Relaxed point defects in Ca3Ni14Si (Cmmm)

Each is one defect in a periodic cell, named by the atoms that it adds and removes. Nearby atoms may have rearranged, and its site needn't be the most stable one. Unless it was free, the lattice is the bulk crystal's, which may come from another functional.

One interstitial H atom (Ca9HNi42Si3, net moment 14.9 μB), relaxed in r2SCAN with the lattice free:
55
Lattice="0.0257 -8.3488 0 -7.3883 -12.5002 0 0 0 -11.6772" pbc="T T T"
Ni -7.368 -16.699 -9.776
Ni -4.906 -12.533 -9.778
Ni -2.443 -8.365 -9.778
Ni -6.136 -14.616 -9.744
Ni -6.149 -10.442 -9.743
Ni -3.674 -10.449 -9.743
Ni -3.687 -6.275 -9.744
Ni -1.213 -6.283 -9.744
Ni -1.225 -2.108 -9.743
Ca -7.381 -12.525 -7.902
Ca -4.919 -8.357 -7.895
Ca -2.455 -4.193 -7.895
Ni -7.357 -18.029 -7.794
Ni -4.891 -13.867 -7.787
Ni -4.908 -11.195 -7.792
Ni -2.44 -9.704 -7.792
Ni -2.457 -7.031 -7.787
Ni 0.009 -2.87 -7.794
Si -7.368 -16.699 -5.86
Ni -6.162 -14.606 -5.883
Si -4.922 -12.521 -5.876
Ni -6.146 -10.434 -5.86
Ni -3.674 -10.449 -5.863
Si -2.426 -8.377 -5.876
Ni -3.687 -6.275 -5.858
Ni -1.187 -6.292 -5.883
Ni -1.228 -2.115 -5.86
H -3.687 -6.275 -4.186
Ni -7.36 -15.362 -3.936
Ni -5.012 -13.802 -3.925
Ni -4.904 -11.196 -3.933
Ni -2.445 -9.703 -3.933
Ni -2.336 -7.096 -3.925
Ni 0.012 -5.536 -3.936
Ca -7.381 -12.525 -3.823
Ca -4.915 -8.349 -3.826
Ca -2.459 -4.201 -3.826
Ni -6.153 -14.61 -1.96
Ni -6.147 -10.435 -1.98
Ni -3.674 -10.449 -1.979
Ni -3.687 -6.275 -1.99
Ni -1.195 -6.289 -1.96
Ni -1.228 -2.115 -1.98
Ni -7.368 -16.699 -1.947
Ni -4.919 -12.52 -1.928
Ni -2.43 -8.379 -1.928
Ni -7.355 -18.103 -0.018
Ni -4.891 -13.949 -0.026
Ca -7.381 -12.525 -0.015
Ni -4.907 -11.11 -0.017
Ni -2.441 -9.788 -0.017
Ca -4.917 -8.355 -0.024
Ni -2.457 -6.95 -0.026
Ca -2.457 -4.195 -0.024
Ni 0.007 -2.795 -0.018
